Relaxed crystal structures

NbSe2 (P63/mmc), relaxed in PBEsol:
{"group": "P6_3/mmc", "cell": {"a": 3.42, "c": 12.352}, "sites": [["Nb", "2b", 0, 0, 0.25], ["Se", "4f", "1/3", "2/3", 0.1148]]}

CsNb3Se3 (P21/m), relaxed in r2SCAN:
{"group": "P2_1/m", "cell": {"a": 9.755, "b": 4.639, "c": 9.917, "beta": 119.37}, "sites": [["Cs", "2e", 0.1487, 0.25, 0.338], ["Nb", "2e", 0.329, 0.25, 0.0354], ["Nb", "2e", 0.4805, 0.25, 0.8034], ["Nb", "2e", 0.6387, 0.25, 0.1172], ["Se", "2e", 0.1783, 0.25, 0.7281], ["Se", "2e", 0.5451, 0.25, 0.3391], ["Se", "2e", 0.7966, 0.25, 0.9485]]}

NbSe (R-3m), relaxed in r2SCAN:
{"group": "R-3m", "cell": {"a": 4.133, "c": 8.036}, "sites": [["Nb", "3a", 0, 0, 0], ["Se", "3b", 0, 0, 0.5]]}

NbSiSe (P4/nmm), relaxed in r2SCAN:
{"group": "P4/nmm", "origin": 2, "cell": {"a": 3.434, "c": 9.715}, "sites": [["Si", "2a", 0.75, 0.25, 0], ["Nb", "2c", 0.25, 0.25, 0.2054], ["Se", "2c", 0.25, 0.25, 0.6683]]}

TiSiSe (P4/nmm), no spin, relaxed in r2SCAN:
{"group": "P4/nmm", "origin": 2, "cell": {"a": 3.422, "c": 8.966}, "sites": [["Si", "2a", 0.75, 0.25, 0], ["Ti", "2c", 0.25, 0.25, 0.2263], ["Se", "2c", 0.25, 0.25, 0.6543]]}

Nb2BSe (P63/mmc), relaxed in r2SCAN:
{"group": "P6_3/mmc", "cell": {"a": 3.428, "c": 11.959}, "sites": [["B", "2a", 0, 0, 0], ["Nb", "4f", "1/3", "2/3", 0.0945], ["Se", "2d", "1/3", "2/3", 0.75]]}

RbNb3Se3 (P21/m), relaxed in r2SCAN:
{"group": "P2_1/m", "cell": {"a": 9.493, "b": 4.637, "c": 9.598, "beta": 119.69}, "sites": [["Rb", "2e", 0.1449, 0.25, 0.3361], ["Nb", "2e", 0.3269, 0.25, 0.0403], ["Nb", "2e", 0.4746, 0.25, 0.7952], ["Nb", "2e", 0.644, 0.25, 0.1195], ["Se", "2e", 0.1649, 0.25, 0.7211], ["Se", "2e", 0.5548, 0.25, 0.3534], ["Se", "2e", 0.8004, 0.25, 0.9401]]}

GeNbSe (P4/nmm), relaxed in r2SCAN:
{"group": "P4/nmm", "origin": 2, "cell": {"a": 3.52, "c": 9.633}, "sites": [["Ge", "2a", 0.75, 0.25, 0], ["Nb", "2c", 0.25, 0.25, 0.2118], ["Se", "2c", 0.25, 0.25, 0.6659]]}
